Relaxed point defects in BaNi4O8 (R-3m)

Each is one defect in a periodic cell, named by the atoms that it adds and removes. Nearby atoms may have rearranged, and its site needn't be the most stable one. Unless it was free, the lattice is the bulk crystal's, which may come from another functional.

One interstitial O atom (Ba4Ni16O33), relaxed in r2SCAN+U with the lattice free:
53
Lattice="2.8284 -1.6352 -6.3528 8.5566 1.6165 6.3898 2.8804 -8.2088 6.3847" pbc="T T T"
Ba 2.83 -1.655 -6.323
O 4.173 -2.43 -4.14
Ni 4.272 -0.835 -3.166
Ni 1.42 -0.839 -3.145
O 4.175 -4.21 -2.198
O 2.852 -1.662 -2.195
O 5.719 -1.542 -2.209
Ba 8.442 -4.895 -0.046
Ba 5.754 -0.062 0
O 5.79 -3.24 0.732
O 5.73 -3.279 2.043
O 8.562 -8.23 2.239
O 4.137 -5.771 2.22
O 7.243 -5.759 2.207
O 9.894 -5.722 2.17
O 2.78 -3.455 2.182
O 8.601 -3.415 2.205
O 4.367 -0.718 2.175
O 7.061 -0.731 2.212
O 5.718 -8.333 2.258
O 11.397 -3.32 2.251
O 10.067 -0.809 2.266
Ni 5.712 -6.59 3.208
Ni 8.575 -6.58 3.18
Ni 4.217 -4.159 3.176
Ni 9.976 -4.156 3.187
Ni 7.17 -4.146 3.177
Ni 2.86 -1.671 3.15
Ni 8.547 -1.68 3.211
Ni 11.399 -1.693 3.228
Ni 5.704 -1.599 3.167
O 9.976 -7.386 4.149
O 5.698 -4.822 4.112
O 4.368 -2.529 4.085
O 7.013 -2.536 4.124
O 4.196 -7.442 4.213
O 7.262 -7.449 4.196
O 2.734 -5.004 4.208
O 8.628 -4.998 4.173
O 11.361 -4.962 4.166
O 10.068 -2.583 4.204
O 5.686 0.076 4.187
O 8.533 0.062 4.214
Ba 11.448 -3.372 6.395
O 8.619 -6.597 8.623
O 9.997 -4.188 8.642
O 11.444 -6.617 8.669
Ni 7.173 -7.378 9.558
Ni 10.013 -7.396 9.621
Ni 8.571 -4.964 9.572
Ni 11.395 -4.992 9.633
Ni 9.96 -2.544 9.577
O 10.071 -5.838 10.631
